Crystal record: Hf2Mn3Ni (R-3m)

Hf2Mn3Ni was built from Hf2Mn3Co (R-3m; itself a constructed crystal) by replacing Co by Ni.

PBEsol: plane-wave DFT (VASP), gave the structure
PET-OMat-S: machine-learned potential, relaxed for itself
r2SCAN: meta-GGA DFT (Quantum ESPRESSO), at the PBEsol geometry

Computing times, on virtual CPUs of a shared Intel Xeon server
Method | k-points | One run
PBEsol (VASP) | 10×10×10 | not given
r2SCAN (Quantum ESPRESSO) | 10×10×10 | 9.6 min on 12 CPUs
PET-OMat-S | n/a | under 1 s on 1 CPU
PBEsol+DMFT (w2dynamics) | 12×12×12 | not given
One run is the wall time to compute the 6-atom cell from scratch, at fixed geometry with those k-points, plus any analysis of its bands, orbitals and charges, which differs between methods. DMFT's k-points and times are for primitive cells, which can have fewer atoms, and one run covers its bands and all the iterations of its loop.

The properties listed below are for a state with no moment on Mn or Ni. The formation energy's elemental references include antiferromagnetic fcc Mn. The density of states is a broadened average over interpolated bands, and can be 20% or more from the value at the Fermi level itself.

The crystal is trigonal (R-3m). Its primitive cell in extended XYZ format, in Å:
6
Lattice="2.3635 1.3646 4.1476 -2.3635 1.3646 4.1476 0 -2.7291 4.1476" pbc="T T T"
Mn 0 -1.365 2.074
Mn 1.182 0.682 2.074
Mn -1.182 0.682 2.074
Ni 0 0 0
Hf 0 0 4.718
Hf 0 0 7.724

At 0 K, PET-OMat-S finds no imaginary vibration in a supercell of 48 atoms.

Formation energy (eV/atom): PBEsol gives −0.346, PET-OMat-S gives −0.328
Volume per atom (Å³): PBEsol gives 13.38, PET-OMat-S gives 13.82
Bulk modulus (GPa): PET-OMat-S gives 189
Density of states at E_F (states/eV per atom): PBEsol gives 0.99, r2SCAN gives 0.90

It has no band gap in PBEsol, and the states at the Fermi level are mainly Mn d. Dynamical mean-field theory (PBEsol+DMFT in w2dynamics; U = 6 eV and J = 0.76 eV on Mn d; U = 8.5 eV and J = 0.93 eV on Ni d) describes the paramagnet at 600 K. Such results depend on U and J. The paramagnet is a Fermi liquid. It has a mass enhancement of 1.4 and no large unscreened d moment.